Relaxed structures: P63/mmc C(0001) on Fm-3m CaF2(111)

7 cells of C(0001) on 3 of CaF2(111), with [5-4-10] along [1-21]; the film is strained by +2.3% and +2.3% in the plane and +0.4% along its normal. The learned potential PET-MAD placed the film on the substrate, for up to three pairs of terminations. DFT then relaxed up to 6 Å on each side of the interface, with the rest of the substrate held and the rest of the film rigid, and the same atoms of each slab alone.

The interface (C56Ca18F36), relaxed in r2SCAN+rVV10:
110
Lattice="0 6.6465 0 -5.7561 -3.3233 0 0 0 44.8" pbc="T T F"
F -5.752 -3.321 6.889
F -3.833 0.002 6.889
F -1.914 3.325 6.889
Ca -5.754 1.106 7.698
Ca -1.917 1.106 7.698
Ca -3.835 4.429 7.698
F -5.752 -1.108 8.488
F -3.833 2.216 8.488
F -1.914 5.539 8.488
F -1.918 1.107 10.031
F -3.837 4.431 10.031
F 0 4.43 10.031
Ca -1.922 -1.108 10.815
Ca -3.841 2.215 10.815
Ca -0.004 2.215 10.815
F -3.837 -0.002 11.603
F -1.919 3.322 11.603
F 0 6.645 11.603
F -1.919 -1.108 13.174
F -3.837 2.216 13.174
F 0 2.215 13.174
Ca -3.837 0 13.958
Ca 0 0 13.958
Ca -1.919 3.323 13.958
F -3.837 -2.216 14.741
F -1.919 1.108 14.741
F 0 4.431 14.741
F -3.837 0 16.308
F 0 0 16.308
F -1.919 3.323 16.308
Ca -3.837 -2.216 17.091
Ca -1.919 1.108 17.091
Ca 0 4.431 17.091
F -1.919 -1.108 17.874
F -3.837 2.216 17.874
F 0 2.215 17.874
F -3.837 -2.216 19.449
F -1.919 1.108 19.449
F 0 4.431 19.449
Ca -5.755 -1.108 20.235
Ca -1.919 -1.107 20.235
Ca -3.837 2.215 20.235
F -3.837 0 21.03
F 0 0 21.029
F -1.918 3.323 21.03
F -1.916 -1.107 22.578
F -3.837 2.215 22.578
F -0.001 2.216 22.578
Ca -5.755 -3.323 23.369
Ca -3.837 -0.001 23.372
Ca -1.919 3.324 23.368
F -3.836 -2.215 24.168
F -1.919 1.108 24.163
F 0 4.43 24.164
C -4.732 -2.364 27.289
C -5.007 -0.942 27.284
C -2.539 -0.467 27.285
C -3.909 0.009 27.281
C -0.073 0.008 27.288
C -1.443 0.484 27.289
C -4.185 1.432 27.284
C -5.553 1.908 27.288
C -1.718 1.907 27.289
C -3.088 2.384 27.289
C -0.621 2.857 27.288
C -3.363 3.807 27.291
C -0.895 4.281 27.289
C -2.264 4.756 27.287
C -4.77 -2.364 30.709
C -3.671 -1.415 30.705
C -3.946 0.008 30.706
C -5.316 0.485 30.707
C -1.481 0.483 30.706
C -2.85 0.96 30.704
C -0.384 1.434 30.709
C -5.591 1.908 30.707
C -3.126 2.383 30.71
C -4.495 2.86 30.707
C -0.657 2.858 30.709
C -2.027 3.333 30.713
C -2.301 4.756 30.71
C -1.204 5.707 30.708
C -4.687 -2.37 34.07
C -4.961 -0.946 34.07
C -2.495 -0.471 34.07
C -3.865 0.003 34.07
C -0.028 0.003 34.07
C -1.398 0.478 34.07
C -4.139 1.428 34.07
C -5.51 1.902 34.07
C -1.672 1.902 34.07
C -3.043 2.377 34.07
C -0.576 2.852 34.07
C -3.317 3.801 34.07
C -0.85 4.276 34.07
C -2.22 4.751 34.07
C -4.677 -2.365 37.615
C -3.581 -1.415 37.615
C -3.855 0.009 37.615
C -5.225 0.484 37.615
C -1.388 0.484 37.615
C -2.758 0.958 37.615
C -0.291 1.433 37.615
C -5.499 1.908 37.615
C -3.032 2.383 37.615
C -4.403 2.857 37.615
C -0.566 2.857 37.615
C -1.936 3.332 37.615
C -2.21 4.756 37.615
C -1.114 5.706 37.615

The strained slab of P63/mmc C(0001) alone (C56), relaxed in r2SCAN+rVV10:
56
Lattice="0 6.6465 0 -5.7561 -3.3233 0 0 0 24" pbc="T T F"
C -4.777 -2.372 6.76
C -5.053 -0.949 6.759
C -2.586 -0.475 6.759
C -3.955 0.003 6.759
C -0.12 0.001 6.76
C -1.489 0.477 6.76
C -4.231 1.425 6.76
C -5.6 1.902 6.76
C -1.764 1.9 6.76
C -3.133 2.375 6.761
C -0.665 2.85 6.759
C -3.409 3.798 6.76
C -0.942 4.273 6.759
C -2.311 4.749 6.759
C -4.768 -2.372 10.253
C -3.671 -1.421 10.252
C -3.946 0.002 10.252
C -5.315 0.478 10.253
C -1.479 0.477 10.252
C -2.848 0.952 10.252
C -0.381 1.427 10.253
C -5.59 1.901 10.253
C -3.123 2.376 10.253
C -4.493 2.851 10.253
C -0.656 2.85 10.253
C -2.026 3.326 10.253
C -2.301 4.749 10.252
C -1.204 5.7 10.252
C -4.75 -2.365 13.75
C -5.024 -0.941 13.75
C -2.558 -0.466 13.75
C -3.928 0.009 13.75
C -0.091 0.008 13.75
C -1.461 0.483 13.75
C -4.202 1.433 13.75
C -5.572 1.908 13.75
C -1.735 1.907 13.75
C -3.106 2.382 13.75
C -0.639 2.857 13.75
C -3.38 3.807 13.75
C -0.913 4.281 13.75
C -2.283 4.756 13.75
C -4.74 -2.36 17.295
C -3.643 -1.41 17.295
C -3.918 0.014 17.295
C -5.288 0.489 17.295
C -1.451 0.489 17.295
C -2.821 0.964 17.295
C -0.354 1.438 17.295
C -5.562 1.913 17.295
C -3.095 2.388 17.295
C -4.466 2.863 17.295
C -0.628 2.862 17.295
C -1.999 3.337 17.295
C -2.273 4.761 17.295
C -1.177 5.711 17.295
